Relaxed surfaces of Fe6Al2B (Fm-3m)

Miller indices refer to the conventional cell with roughly a = 7.5 Å. A slab's termination, or an adsorbate's site, needn't be the most stable one. Unless it was free, the lattice is the bulk crystal's, which may come from another functional.

A (111) slab (6 Al, 3 B and 18 Fe atoms, net moment 43.6 μB), relaxed in r2SCAN:
27
Lattice="5.3072 0 0 -2.6536 4.5962 0 0 0 25.0993" pbc="T T F"
Al 0 0 6.981
Fe 2.654 0.102 7.113
Fe 1.416 2.247 7.113
Fe 3.892 2.247 7.113
B 0 3.064 8.179
Al 2.654 1.532 9.295
Fe 0 1.446 9.384
Fe -1.401 3.873 9.384
Fe 1.401 3.873 9.384
Fe 1.249 0.721 11.406
Fe 4.058 0.721 11.406
Fe 2.654 3.154 11.406
Al 0 3.064 11.471
B 2.654 1.532 12.55
Al 0 0 13.628
Fe -1.249 2.343 13.694
Fe 1.249 2.343 13.694
Fe 0 4.506 13.694
Fe 0 1.618 15.715
Fe -1.252 3.787 15.715
Fe 1.252 3.787 15.715
Al 2.654 1.532 15.804
B 0 0 16.921
Fe 1.416 0.817 17.986
Fe 3.892 0.817 17.986
Fe 2.654 2.962 17.986
Al 0 3.064 18.119

A (100) slab (6 Al, 3 B and 18 Fe atoms, net moment 43.7 μB), relaxed in r2SCAN with the first 9 atoms held:
27
Lattice="5.3072 0 0 0 5.3072 0 0 0 23.631" pbc="T T F"
Fe 2.654 2.654 10.823
Al 2.654 0 10.932
Al 0 2.654 10.932
Fe 0 0 11.041
Fe 1.25 1.25 12.808
Fe 4.058 1.25 12.808
B 2.654 2.654 12.808
Fe 1.25 4.058 12.808
Fe 4.058 4.058 12.808
Fe 0 0 7.149
Al 2.654 0 7.216
Al 0 2.654 7.216
Fe 2.654 2.654 7.394
B 0 0 9.021
Fe 1.405 1.405 9.107
Fe 3.903 1.405 9.107
Fe 1.405 3.903 9.107
Fe 3.903 3.903 9.107
Fe 0 0 14.646
Al 2.654 0 14.651
Al 0 2.654 14.651
Fe 2.654 2.654 14.748
Fe 1.374 1.374 16.4
Fe 3.933 1.374 16.4
Fe 1.374 3.933 16.4
Fe 3.933 3.933 16.4
B 0 0 16.947

A (311) slab (10 Al, 5 B and 30 Fe atoms, net moment 73.1 μB), relaxed in r2SCAN:
45
Lattice="5.3072 0 0 -2.6536 8.801 0 0 0 24.3893" pbc="T T F"
Fe 1.334 3.486 7.3
Fe 3.97 3.487 7.3
B -0.001 5.051 7.3
Al -0.001 7.607 7.263
Fe 2.653 7.766 7.46
Fe 2.652 1.421 7.965
Al -0.002 1.496 8.157
Fe -1.412 5.873 8.418
Fe 1.41 5.872 8.418
Al 2.653 3.87 9.422
Fe -0.001 3.958 9.365
Fe -1.378 8.335 9.383
Fe 1.375 8.334 9.383
B 2.652 0.916 9.828
Fe 2.653 6.473 10.421
Al 0 6.405 10.506
Fe 1.198 2.059 10.561
Fe 4.107 2.057 10.561
Fe -1.235 4.32 11.58
Fe 1.235 4.321 11.58
Fe 0 8.778 11.644
Al 2.653 8.792 11.649
B 2.654 5.601 12.195
Fe 0 2.423 12.746
Al 2.654 2.41 12.74
Fe -1.235 6.88 12.809
Fe 1.235 6.882 12.809
Fe 1.455 0.342 13.828
Fe 3.854 0.343 13.829
Al 0 4.797 13.883
Fe 2.654 4.728 13.969
B 0.001 1.484 14.561
Fe 1.378 2.867 15.006
Fe 3.932 2.867 15.006
Fe 0.001 7.243 15.024
Al 2.654 7.331 14.968
Fe -1.41 5.329 15.972
Fe 1.412 5.328 15.972
Al 2.655 0.904 16.232
Fe 0.002 0.979 16.424
Fe 2.655 3.435 16.929
Al 0.001 3.594 17.126
B 0.001 6.15 17.089
Fe -1.334 7.715 17.089
Fe 1.338 7.714 17.09

A (110) slab (8 Al, 4 B and 24 Fe atoms, net moment 59.1 μB), relaxed in r2SCAN:
36
Lattice="5.3072 0 0 0 7.5055 0 0 0 24.6001" pbc="T T F"
Fe 1.345 0 7.309
Fe 3.962 0 7.309
B 2.654 3.753 7.956
Al 0 1.966 8.27
Al 0 5.54 8.27
Fe 2.654 1.877 8.417
Fe 2.654 5.629 8.417
Fe 1.315 3.753 9.619
Fe 3.992 3.753 9.619
Fe 1.397 0 9.664
Fe 3.911 0 9.664
Fe 0 1.995 10.923
Fe 0 5.511 10.923
Al 2.654 1.895 11
Al 2.654 5.61 11
B 0 0 11.074
Fe 1.217 3.753 12.173
Fe 4.09 3.753 12.173
Fe 1.437 0 12.427
Fe 3.87 0 12.427
B 2.654 3.753 13.526
Al 0 1.858 13.6
Al 0 5.648 13.6
Fe 2.654 1.758 13.678
Fe 2.654 5.748 13.678
Fe 1.257 3.753 14.936
Fe 4.05 3.753 14.936
Fe 1.338 0 14.981
Fe 3.969 0 14.981
Fe 0 1.876 16.183
Fe 0 5.629 16.183
Al 2.654 1.787 16.33
Al 2.654 5.719 16.33
B 0 0 16.644
Fe 1.309 3.753 17.291
Fe 3.998 3.753 17.291

A (211) slab (14 Al, 7 B and 42 Fe atoms, net moment 102.3 μB), relaxed in r2SCAN with the first 22 atoms held:
63
Lattice="5.3072 0 0 0 13 0 0 0 24.8644" pbc="T T F"
Fe 1.25 5.48 10.945
Fe 4.058 5.48 10.945
Fe 1.404 11.854 10.856
Fe 3.903 11.854 10.856
Fe 2.654 9.813 11.577
B 0 0 11.666
Al 0 3.25 11.666
Al 0 9.75 11.666
Fe 2.654 3.187 11.755
Fe 1.25 7.52 12.388
Fe 4.058 7.52 12.388
Fe 1.404 1.146 12.477
Fe 3.903 1.146 12.477
Fe 0 5.48 13.109
Al 2.654 5.417 13.198
B 2.654 8.667 13.198
Al 2.654 11.917 13.198
Fe 0 11.854 13.287
Fe 1.404 3.187 13.92
Fe 3.903 3.187 13.92
Fe 1.25 9.813 14.009
Fe 4.058 9.813 14.009
Al 2.654 2.604 7.328
Fe 0 2.63 7.479
Fe 1.317 7.369 8.048
Fe 3.991 7.369 8.048
Fe 1.296 0.584 8.072
Fe 4.011 0.584 8.072
B 0 8.934 8.285
Fe 2.654 5.288 8.439
Al 0 5.226 8.497
Al 0 11.414 8.482
Fe 2.654 11.616 8.779
Fe 1.275 3.135 9.385
Fe 4.032 3.135 9.385
Fe 1.404 9.592 9.514
Fe 3.903 9.592 9.514
Fe 0 1.112 10.04
B 2.654 4.338 10.12
Al 2.654 1.052 10.158
Fe 0 7.534 10.153
Al 2.654 7.487 10.182
Fe 2.654 1.136 14.713
Al 0 1.185 14.682
Fe 2.654 7.489 14.731
Al 0 7.6 14.701
B 0 4.327 14.757
Fe 1.242 12.075 15.352
Fe 4.065 12.075 15.352
Fe 1.363 5.523 15.539
Fe 3.944 5.523 15.539
Fe 0 10.088 16.163
Al 2.654 3.439 16.382
Al 2.654 10.294 16.384
Fe 0 3.389 16.454
B 2.654 12.736 16.581
Fe 1.463 8.11 16.704
Fe 3.845 8.11 16.704
Fe 1.335 1.3 16.817
Fe 3.972 1.3 16.817
Fe 2.654 6.071 17.41
Al 0 6.273 17.571
B 0 8.641 17.752
